Relaxed structures: Sr4As2ClBr

The As and Br atoms of Sr4As2ClBr were arranged in different patterns on the sites that they share. All patterns used one cell of 16 atoms with 6 of these sites, and the atoms and the lattice relaxed.

Sr4As2ClBr (P2/m), P2/m order with 46% unlike pairs, relaxed in HSE06 (VASP):
{"group": "P2/m", "cell": {"a": 7.763, "b": 4.536, "c": 7.857, "beta": 109.72}, "sites": [["As", "1a", 0, 0, 0], ["As", "1f", 0, 0.5, 0.5], ["Br", "1e", 0.5, 0.5, 0], ["Cl", "1g", 0.5, 0, 0.5], ["Sr", "2m", 0.2152, 0, 0.7366], ["Sr", "2n", 0.2168, 0.5, 0.2408]]}

Sr4As2ClBr (P2/m), P2/m order with 46% unlike pairs, relaxed in PBEsol (VASP):
{"group": "P2/m", "cell": {"a": 7.614, "b": 4.483, "c": 7.765, "beta": 109.87}, "sites": [["As", "1a", 0, 0, 0], ["As", "1f", 0, 0.5, 0.5], ["Br", "1e", 0.5, 0.5, 0], ["Cl", "1g", 0.5, 0, 0.5], ["Sr", "2m", 0.2196, 0, 0.7377], ["Sr", "2n", 0.2212, 0.5, 0.2425]]}

Sr4As2ClBr (P2/m), P2/m order with 46% unlike pairs, relaxed in r2SCAN (VASP):
{"group": "P2/m", "cell": {"a": 7.719, "b": 4.535, "c": 7.855, "beta": 109.83}, "sites": [["As", "1a", 0, 0, 0], ["As", "1f", 0, 0.5, 0.5], ["Br", "1e", 0.5, 0.5, 0], ["Cl", "1g", 0.5, 0, 0.5], ["Sr", "2m", 0.2173, 0, 0.7371], ["Sr", "2n", 0.219, 0.5, 0.2416]]}

Sr4As2ClBr (Cmmm), P2/m order with 62% unlike pairs, relaxed in HSE06 (VASP):
{"group": "Cmmm", "cell": {"a": 9.013, "b": 12.3, "c": 4.505}, "sites": [["As", "4f", 0.25, 0.25, 0.5], ["Br", "2a", 0, 0, 0], ["Cl", "2b", 0, 0.5, 0], ["Sr", "4h", 0.2451, 0.5, 0.5], ["Sr", "4i", 0, 0.2528, 0]]}

Sr4As2ClBr (Cmmm), P2/m order with 62% unlike pairs, relaxed in PBEsol (VASP):
{"group": "Cmmm", "cell": {"a": 8.875, "b": 12.192, "c": 4.435}, "sites": [["As", "4f", 0.25, 0.25, 0.5], ["Br", "2a", 0, 0, 0], ["Cl", "2b", 0, 0.5, 0], ["Sr", "4h", 0.2446, 0.5, 0.5], ["Sr", "4i", 0, 0.2528, 0]]}

Sr4As2ClBr (Cmmm), P2/m order with 62% unlike pairs, relaxed in r2SCAN (VASP):
{"group": "Cmmm", "cell": {"a": 9.003, "b": 12.308, "c": 4.5}, "sites": [["As", "4f", 0.25, 0.25, 0.5], ["Br", "2a", 0, 0, 0], ["Cl", "2b", 0, 0.5, 0], ["Sr", "4h", 0.2449, 0.5, 0.5], ["Sr", "4i", 0, 0.2528, 0]]}

Sr4As2ClBr (Imma), relaxed in PBEsol (VASP):
{"group": "Imma", "cell": {"a": 8.854, "b": 12.635, "c": 8.765}, "sites": [["As", "4a", 0, 0, 0], ["As", "4d", 0.25, 0.25, 0.75], ["Br", "4b", 0, 0, 0.5], ["Cl", "4c", 0.25, 0.25, 0.25], ["Sr", "4e", 0, 0.25, 0.5217], ["Sr", "4e", 0, 0.25, 0.9895], ["Sr", "8g", 0.25, 0.011, 0.75]]}

Sr4As2ClBr (Imma), relaxed in r2SCAN (VASP):
{"group": "Imma", "cell": {"a": 8.954, "b": 12.805, "c": 8.871}, "sites": [["As", "4a", 0, 0, 0], ["As", "4d", 0.25, 0.25, 0.75], ["Br", "4b", 0, 0, 0.5], ["Cl", "4c", 0.25, 0.25, 0.25], ["Sr", "4e", 0, 0.25, 0.523], ["Sr", "4e", 0, 0.25, 0.9882], ["Sr", "8g", 0.25, 0.0121, 0.75]]}

Sr4As2ClBr (P-1), relaxed in HSE06 (VASP):
{"group": "P-1", "cell": {"a": 8.895, "b": 8.944, "c": 8.968, "alpha": 119.88, "beta": 119.42, "gamma": 90.05}, "sites": [["As", "1a", 0, 0, 0], ["As", "1b", 0, 0, 0.5], ["As", "1c", 0, 0.5, 0], ["As", "1h", 0.5, 0.5, 0.5], ["Br", "1d", 0.5, 0, 0], ["Br", "1f", 0.5, 0, 0.5], ["Cl", "1e", 0.5, 0.5, 0], ["Cl", "1g", 0, 0.5, 0.5], ["Sr", "2i", 0.2216, 0.7463, 0.9949], ["Sr", "2i", 0.234, 0.7341, 0.4732], ["Sr", "2i", 0.235, 0.24, 0.4751], ["Sr", "2i", 0.2352, 0.2521, 0.9997]]}

Sr4As2ClBr (P-1), relaxed in PBEsol (VASP):
{"group": "P-1", "cell": {"a": 8.776, "b": 8.843, "c": 8.844, "alpha": 119.98, "beta": 90.03, "gamma": 119.41}, "sites": [["As", "1a", 0, 0, 0], ["As", "1b", 0, 0, 0.5], ["As", "1c", 0, 0.5, 0], ["As", "1h", 0.5, 0.5, 0.5], ["Br", "1d", 0.5, 0, 0], ["Br", "1e", 0.5, 0.5, 0], ["Cl", "1f", 0.5, 0, 0.5], ["Cl", "1g", 0, 0.5, 0.5], ["Sr", "2i", 0.2237, 0.9942, 0.7457], ["Sr", "2i", 0.2354, 0.4764, 0.7355], ["Sr", "2i", 0.2367, 0.4787, 0.2419], ["Sr", "2i", 0.237, 0.9997, 0.2522]]}

Sr4As2ClBr (P-1), relaxed in r2SCAN (VASP):
{"group": "P-1", "cell": {"a": 8.883, "b": 8.944, "c": 8.953, "alpha": 119.94, "beta": 119.4, "gamma": 90.04}, "sites": [["As", "1a", 0, 0, 0], ["As", "1b", 0, 0, 0.5], ["As", "1c", 0, 0.5, 0], ["As", "1h", 0.5, 0.5, 0.5], ["Br", "1d", 0.5, 0, 0], ["Br", "1f", 0.5, 0, 0.5], ["Cl", "1e", 0.5, 0.5, 0], ["Cl", "1g", 0, 0.5, 0.5], ["Sr", "2i", 0.2225, 0.7459, 0.9945], ["Sr", "2i", 0.2346, 0.7347, 0.4745], ["Sr", "2i", 0.2357, 0.2521, 0.9997], ["Sr", "2i", 0.2358, 0.2408, 0.4767]]}
